Relaxed structures from a DFT study of the etch step (*Ge)(*GeH)2GeH + HF(g) → (*Ge)(*GeH)GeHF + *GeH2 (HF breaking the Ge-Ge chain bond) on Ge(110), with one H on each top Ge atom

They can include metastable forms, forms that only their symmetry keeps from distorting, and reference structures, such as a clean host or a free molecule. Many lattices were held, and may come from another functional. Learned potentials proposed many of the starting structures, and made any amorphous part.

A slab (1 F, 60 Ge and 25 H atoms), relaxed in r2SCAN+rVV10 with the first 24 atoms held:
86
Lattice="11.9997 0 0 0 11.3135 0 0 0 25" pbc="T T F"
H 2 0.518 6
H 6 0.518 6
H 10 0.518 6
H 0 3.724 6
H 4 3.724 6
H 8 3.724 6
H 2 6.175 6
H 6 6.175 6
H 10 6.175 6
H 0 9.381 6
H 4 9.381 6
H 8 9.381 6
Ge 2 1.414 7.253
Ge 6 1.414 7.253
Ge 10 1.414 7.253
Ge 0 2.828 7.253
Ge 4 2.828 7.253
Ge 8 2.828 7.253
Ge 2 7.071 7.253
Ge 6 7.071 7.253
Ge 10 7.071 7.253
Ge 0 8.485 7.253
Ge 4 8.485 7.253
Ge 8 8.485 7.253
Ge 2 0 9.238
Ge 6 0 9.239
Ge 10 -0.001 9.237
Ge 0 4.243 9.239
Ge 4 4.241 9.239
Ge 8 4.244 9.237
Ge 2.001 5.657 9.238
Ge 5.999 5.657 9.238
Ge 10 5.658 9.239
Ge 0 9.899 9.238
Ge 4 9.9 9.239
Ge 7.999 9.899 9.239
Ge 2 1.409 11.237
Ge 5.999 1.411 11.24
Ge 10.001 1.409 11.236
Ge 0 2.829 11.238
Ge 4 2.828 11.236
Ge 8 2.828 11.233
Ge 2.001 7.068 11.237
Ge 5.998 7.069 11.236
Ge 9.999 7.07 11.237
Ge 0 8.486 11.237
Ge 3.999 8.49 11.24
Ge 7.997 8.489 11.24
Ge 2.002 0 13.238
Ge 6.001 0.007 13.247
Ge 0.003 4.24 13.236
Ge 4.001 4.235 13.234
Ge 8.001 4.25 13.223
Ge 2.004 5.655 13.235
Ge 5.996 5.657 13.235
Ge 10.006 5.659 13.235
Ge 0.005 9.894 13.238
Ge 4.003 9.899 13.242
Ge 7.997 9.899 13.241
Ge 10.003 11.306 13.231
Ge 2.01 1.427 15.215
Ge 5.99 1.432 15.232
Ge 10.02 1.415 15.212
Ge 0.011 2.814 15.216
Ge 3.998 2.827 15.22
Ge 8.013 2.788 15.174
Ge 2.004 7.079 15.216
Ge 6.001 7.078 15.218
Ge 10.002 7.084 15.216
Ge 0.004 8.468 15.218
Ge 4.002 8.468 15.22
Ge 8 8.467 15.217
H 8.069 3.727 16.42
H 2.01 0.522 16.471
H 6.009 0.537 16.485
H 9.999 0.518 16.474
H 0.003 3.716 16.476
H 3.98 3.736 16.46
H 2.003 6.171 16.47
H 6.003 6.166 16.471
H 10.001 6.174 16.47
H 0.003 9.373 16.474
H 4.003 9.372 16.477
H 8 9.37 16.476
H 6.843 3.618 17.535
F 6.149 3.517 18.149

A slab (1 F, 60 Ge and 25 H atoms), relaxed in r2SCAN+rVV10 with the first 24 atoms held:
86
Lattice="11.9997 0 0 0 11.3135 0 0 0 25" pbc="T T F"
H 2 0.518 6
H 6 0.518 6
H 10 0.518 6
H 0 3.724 6
H 4 3.724 6
H 8 3.724 6
H 2 6.175 6
H 6 6.175 6
H 10 6.175 6
H 0 9.381 6
H 4 9.381 6
H 8 9.381 6
Ge 2 1.414 7.253
Ge 6 1.414 7.253
Ge 10 1.414 7.253
Ge 0 2.828 7.253
Ge 4 2.828 7.253
Ge 8 2.828 7.253
Ge 2 7.071 7.253
Ge 6 7.071 7.253
Ge 10 7.071 7.253
Ge 0 8.485 7.253
Ge 4 8.485 7.253
Ge 8 8.485 7.253
Ge 2.002 -0.001 9.237
Ge 6.002 0 9.237
Ge 10.002 0.001 9.238
Ge 0.002 4.242 9.239
Ge 4.002 4.243 9.239
Ge 8.002 4.243 9.241
Ge 2.002 5.657 9.238
Ge 6.002 5.657 9.238
Ge 10.002 5.656 9.238
Ge 0.001 9.899 9.24
Ge 4.002 9.899 9.239
Ge 8.002 9.901 9.239
Ge 2.003 1.41 11.236
Ge 6.003 1.413 11.233
Ge 10.002 1.414 11.234
Ge 0.005 2.829 11.237
Ge 4.002 2.83 11.236
Ge 8.002 2.832 11.242
Ge 2.003 7.07 11.235
Ge 6.005 7.068 11.236
Ge 10.004 7.066 11.239
Ge 0.003 8.488 11.241
Ge 4.004 8.487 11.239
Ge 8.006 8.486 11.238
Ge 2.001 0.003 13.238
Ge 5.995 0.004 13.233
Ge 10.004 0.011 13.239
Ge 0.005 4.24 13.236
Ge 3.999 4.243 13.233
Ge 10 5.648 13.234
Ge 2.001 5.66 13.234
Ge 6.003 5.651 13.232
Ge 0 9.903 13.238
Ge 3.999 9.898 13.237
Ge 8.002 9.912 13.229
Ge 7.999 4.231 13.251
Ge 2 1.434 15.214
Ge 5.989 1.423 15.212
Ge 10 1.431 15.222
Ge 4 2.818 15.206
Ge 7.989 2.802 15.233
Ge 11.998 2.818 15.217
Ge 1.998 7.084 15.215
Ge 5.987 7.074 15.213
Ge 10.01 7.075 15.214
Ge 7.998 8.445 15.179
Ge 0.001 8.475 15.219
Ge 3.997 8.473 15.219
H 2.006 0.528 16.47
H 5.956 0.514 16.454
H 10.029 0.512 16.464
H 0 3.727 16.471
H 4.005 3.718 16.458
H 7.984 3.707 16.48
H 1.997 6.176 16.47
H 6.003 6.175 16.474
H 9.991 6.177 16.475
H 7.996 9.337 16.463
H 4.003 9.373 16.478
H 11.992 9.373 16.48
H 7.991 10.626 17.543
F 7.987 0.008 18.162

A slab (1 F, 60 Ge and 25 H atoms), relaxed in r2SCAN+rVV10 with the first 24 atoms held:
86
Lattice="11.9997 0 0 0 11.3135 0 0 0 25" pbc="T T F"
H 2 0.518 6
H 6 0.518 6
H 10 0.518 6
H 0 3.724 6
H 4 3.724 6
H 8 3.724 6
H 2 6.175 6
H 6 6.175 6
H 10 6.175 6
H 0 9.381 6
H 4 9.381 6
H 8 9.381 6
Ge 2 1.414 7.253
Ge 6 1.414 7.253
Ge 10 1.414 7.253
Ge 0 2.828 7.253
Ge 4 2.828 7.253
Ge 8 2.828 7.253
Ge 2 7.071 7.253
Ge 6 7.071 7.253
Ge 10 7.071 7.253
Ge 0 8.485 7.253
Ge 4 8.485 7.253
Ge 8 8.485 7.253
Ge 1.997 0 9.238
Ge 9.997 0 9.238
Ge 3.996 4.242 9.238
Ge 7.998 4.243 9.239
Ge 11.997 4.242 9.24
Ge 1.996 5.657 9.238
Ge 5.997 5.657 9.238
Ge 9.998 5.658 9.239
Ge 3.997 9.9 9.239
Ge 7.998 9.897 9.24
Ge 11.997 9.9 9.239
Ge 5.998 11.312 9.236
Ge 1.991 1.41 11.239
Ge 5.995 1.411 11.233
Ge 9.994 1.41 11.237
Ge 3.992 2.826 11.233
Ge 7.994 2.829 11.236
Ge 11.992 2.831 11.239
Ge 1.994 7.069 11.237
Ge 5.993 7.068 11.237
Ge 9.996 7.069 11.238
Ge 3.993 8.489 11.239
Ge 7.994 8.485 11.238
Ge 11.995 8.491 11.241
Ge 1.993 0.01 13.246
Ge 9.996 0 13.237
Ge 3.997 4.248 13.224
Ge 7.997 4.241 13.233
Ge 11.995 4.235 13.242
Ge 1.992 5.655 13.236
Ge 6 5.659 13.237
Ge 9.998 5.655 13.235
Ge 3.99 9.902 13.238
Ge 7.998 9.895 13.237
Ge 11.998 9.899 13.244
Ge 5.997 11.306 13.226
Ge 1.988 1.429 15.236
Ge 6.013 1.415 15.203
Ge 9.998 1.428 15.216
Ge 4.01 2.79 15.177
Ge 7.999 2.814 15.207
Ge 11.992 2.823 15.234
Ge 2.001 7.079 15.215
Ge 5.999 7.088 15.214
Ge 9.999 7.08 15.215
Ge 0 8.465 15.221
Ge 3.998 8.472 15.216
Ge 8.001 8.47 15.217
H 4.06 3.726 16.425
H 2.016 0.519 16.485
H 5.997 0.523 16.461
H 9.987 0.522 16.471
H 7.986 3.711 16.461
H 11.978 3.737 16.478
H 2.005 6.167 16.469
H 5.997 6.179 16.469
H 9.997 6.172 16.47
H 0.002 9.368 16.479
H 3.997 9.375 16.474
H 8.001 9.376 16.473
H 2.871 3.453 17.61
F 2.185 3.214 18.193

A slab (1 F, 60 Ge and 25 H atoms), relaxed in r2SCAN+rVV10 with the first 24 atoms held:
86
Lattice="11.9997 0 0 0 11.3135 0 0 0 25" pbc="T T F"
H 2 0.518 6
H 6 0.518 6
H 10 0.518 6
H 0 3.724 6
H 4 3.724 6
H 8 3.724 6
H 2 6.175 6
H 6 6.175 6
H 10 6.175 6
H 0 9.381 6
H 4 9.381 6
H 8 9.381 6
Ge 2 1.414 7.253
Ge 6 1.414 7.253
Ge 10 1.414 7.253
Ge 0 2.828 7.253
Ge 4 2.828 7.253
Ge 8 2.828 7.253
Ge 2 7.071 7.253
Ge 6 7.071 7.253
Ge 10 7.071 7.253
Ge 0 8.485 7.253
Ge 4 8.485 7.253
Ge 8 8.485 7.253
Ge 1.998 0.002 9.239
Ge 9.998 0.001 9.239
Ge 3.998 4.243 9.24
Ge 7.998 4.243 9.239
Ge 11.998 4.244 9.239
Ge 1.998 5.657 9.239
Ge 5.998 5.657 9.238
Ge 9.998 5.656 9.237
Ge -0.001 9.901 9.239
Ge 3.997 9.899 9.24
Ge 7.998 9.898 9.241
Ge 5.998 11.312 9.235
Ge 1.994 1.413 11.236
Ge 5.995 1.416 11.228
Ge 9.999 1.416 11.236
Ge 3.993 2.832 11.241
Ge 7.997 2.832 11.238
Ge 11.997 2.837 11.242
Ge 1.995 7.066 11.239
Ge 5.993 7.067 11.238
Ge 9.997 7.068 11.235
Ge 3.993 8.486 11.239
Ge 7.995 8.483 11.238
Ge 11.995 8.488 11.238
Ge 1.997 0.005 13.236
Ge 10.002 0.003 13.234
Ge -0.001 4.245 13.246
Ge 3.996 4.237 13.245
Ge 7.999 4.249 13.233
Ge 2 5.661 13.244
Ge 5.994 5.658 13.24
Ge 10 5.663 13.238
Ge 0.002 9.899 13.238
Ge 3.992 9.896 13.239
Ge 8.004 9.899 13.233
Ge 5.996 11.304 13.215
Ge 1.992 1.412 15.228
Ge 6.003 1.447 15.167
Ge 10.002 1.426 15.214
Ge 0.003 2.812 15.221
Ge 3.984 2.808 15.226
Ge 8.009 2.819 15.204
Ge 2.002 7.089 15.224
Ge 6 7.09 15.217
Ge 10 7.091 15.216
Ge 0.002 8.476 15.221
Ge 4.001 8.477 15.225
Ge 8 8.477 15.216
H 6.066 0.508 16.414
H 1.981 0.498 16.472
H 9.989 0.521 16.471
H -0.001 3.715 16.479
H 4.014 3.701 16.481
H 7.986 3.707 16.464
H 2.003 6.18 16.477
H 6.003 6.183 16.472
H 9.997 6.181 16.47
H -0.001 9.383 16.475
H 4.004 9.389 16.477
H 7.998 9.385 16.471
H 4.864 0.606 17.549
F 4.161 0.69 18.155

A slab (1 F, 60 Ge and 25 H atoms), relaxed in r2SCAN+rVV10 with the first 24 atoms held:
86
Lattice="11.9997 0 0 0 11.3135 0 0 0 25" pbc="T T F"
H 2 0.518 6
H 6 0.518 6
H 10 0.518 6
H 0 3.724 6
H 4 3.724 6
H 8 3.724 6
H 2 6.175 6
H 6 6.175 6
H 10 6.175 6
H 0 9.381 6
H 4 9.381 6
H 8 9.381 6
Ge 2 1.414 7.253
Ge 6 1.414 7.253
Ge 10 1.414 7.253
Ge 0 2.828 7.253
Ge 4 2.828 7.253
Ge 8 2.828 7.253
Ge 2 7.071 7.253
Ge 6 7.071 7.253
Ge 10 7.071 7.253
Ge 0 8.485 7.253
Ge 4 8.485 7.253
Ge 8 8.485 7.253
Ge 2.005 0.005 9.236
Ge 6.001 0.003 9.248
Ge 3.998 4.242 9.244
Ge 7.996 4.24 9.243
Ge 11.993 4.235 9.236
Ge 1.989 5.647 9.232
Ge 5.998 5.656 9.236
Ge 9.999 5.657 9.237
Ge 0.01 9.906 9.235
Ge 3.998 9.899 9.238
Ge 7.999 9.903 9.237
Ge 10.001 11.31 9.238
Ge 2.005 1.409 11.239
Ge 9.999 1.403 11.238
Ge 4.002 2.827 11.246
Ge 8.009 2.828 11.246
Ge 11.997 2.82 11.232
Ge 1.988 7.041 11.238
Ge 5.996 7.074 11.226
Ge 10.021 7.105 11.208
Ge 0.013 8.513 11.241
Ge 3.976 8.456 11.211
Ge 8.001 8.489 11.231
Ge 6.001 1.415 11.258
Ge 2.007 0.007 13.243
Ge 11.99 4.23 13.223
Ge 8.049 4.305 13.191
Ge 2.008 5.607 13.231
Ge 6.026 5.667 13.219
Ge 10.039 5.714 13.197
Ge 3.965 9.833 13.219
Ge 8.002 9.871 13.248
Ge 11.99 9.935 13.245
Ge 5.98 11.235 13.205
Ge 9.962 0.025 13.262
Ge 4.048 4.224 13.253
Ge 1.977 1.461 15.209
Ge 9.927 1.459 15.248
Ge 11.959 2.802 15.198
Ge 1.975 7.033 15.195
Ge 6.016 7.06 15.216
Ge 10.029 7.117 15.202
Ge 3.98 8.39 15.205
Ge 0.025 8.491 15.201
Ge 8.004 8.465 15.239
Ge 4.009 2.82 15.261
Ge 5.484 0.874 15.388
Ge 8.305 3.263 15.356
H 6.934 3.069 15.996
H 4.608 11.165 16.133
H 9.007 4.325 16.217
F 6.92 0.774 16.431
H 11.987 3.723 16.443
H 1.97 0.549 16.462
H 9.924 0.576 16.514
H 4.036 3.691 16.53
H 1.943 6.142 16.461
H 6.017 6.13 16.455
H 10.085 6.226 16.464
H 3.93 9.243 16.493
H 0.06 9.376 16.472
H 7.995 9.382 16.482

A slab (1 F, 60 Ge and 25 H atoms), relaxed in r2SCAN+rVV10 with the first 24 atoms held:
86
Lattice="11.9997 0 0 0 11.3135 0 0 0 25" pbc="T T F"
H 2 0.518 6
H 6 0.518 6
H 10 0.518 6
H 0 3.724 6
H 4 3.724 6
H 8 3.724 6
H 2 6.175 6
H 6 6.175 6
H 10 6.175 6
H 0 9.381 6
H 4 9.381 6
H 8 9.381 6
Ge 2 1.414 7.253
Ge 6 1.414 7.253
Ge 10 1.414 7.253
Ge 0 2.828 7.253
Ge 4 2.828 7.253
Ge 8 2.828 7.253
Ge 2 7.071 7.253
Ge 6 7.071 7.253
Ge 10 7.071 7.253
Ge 0 8.485 7.253
Ge 4 8.485 7.253
Ge 8 8.485 7.253
Ge 2.007 0.004 9.236
Ge 6.004 0.003 9.246
Ge 4 4.241 9.244
Ge 7.998 4.237 9.246
Ge 11.996 4.234 9.236
Ge 1.992 5.649 9.233
Ge 6.001 5.654 9.236
Ge 10.002 5.656 9.237
Ge 0.01 9.906 9.235
Ge 4 9.898 9.237
Ge 8.002 9.901 9.238
Ge 10.002 11.312 9.24
Ge 2.007 1.408 11.239
Ge 9.999 1.403 11.242
Ge -0.001 2.819 11.232
Ge 4.005 2.826 11.245
Ge 1.987 7.042 11.239
Ge 5.999 7.072 11.226
Ge 10.023 7.101 11.209
Ge 0.014 8.514 11.242
Ge 3.977 8.454 11.211
Ge 8.004 8.487 11.23
Ge 6.003 1.413 11.256
Ge 8.01 2.828 11.252
Ge 2.011 0.01 13.245
Ge 4.051 4.23 13.25
Ge 11.994 4.228 13.225
Ge 8.049 4.299 13.204
Ge 2.009 5.61 13.232
Ge 6.031 5.669 13.222
Ge 10.04 5.709 13.199
Ge 3.966 9.831 13.218
Ge 8.005 9.868 13.248
Ge 11.993 9.937 13.247
Ge 5.982 11.229 13.197
Ge 9.965 0.023 13.265
Ge 1.99 1.464 15.21
Ge 11.97 2.801 15.199
Ge 1.976 7.035 15.196
Ge 6.017 7.062 15.218
Ge 10.031 7.115 15.201
Ge 3.981 8.393 15.206
Ge 0.025 8.493 15.202
Ge 8.007 8.462 15.238
Ge 9.94 1.453 15.253
Ge 4.02 2.824 15.253
Ge 5.491 0.875 15.372
Ge 8.326 3.264 15.375
H 6.973 3.087 16.058
H 4.613 11.174 16.124
H 9.06 4.331 16.205
F 6.932 0.774 16.406
H 11.994 3.721 16.445
H 1.987 0.554 16.464
H 9.942 0.567 16.517
H 4.049 3.688 16.526
H 1.945 6.143 16.462
H 6.018 6.132 16.458
H 10.089 6.23 16.467
H 3.931 9.248 16.493
H 0.056 9.374 16.474
H 8.001 9.381 16.482
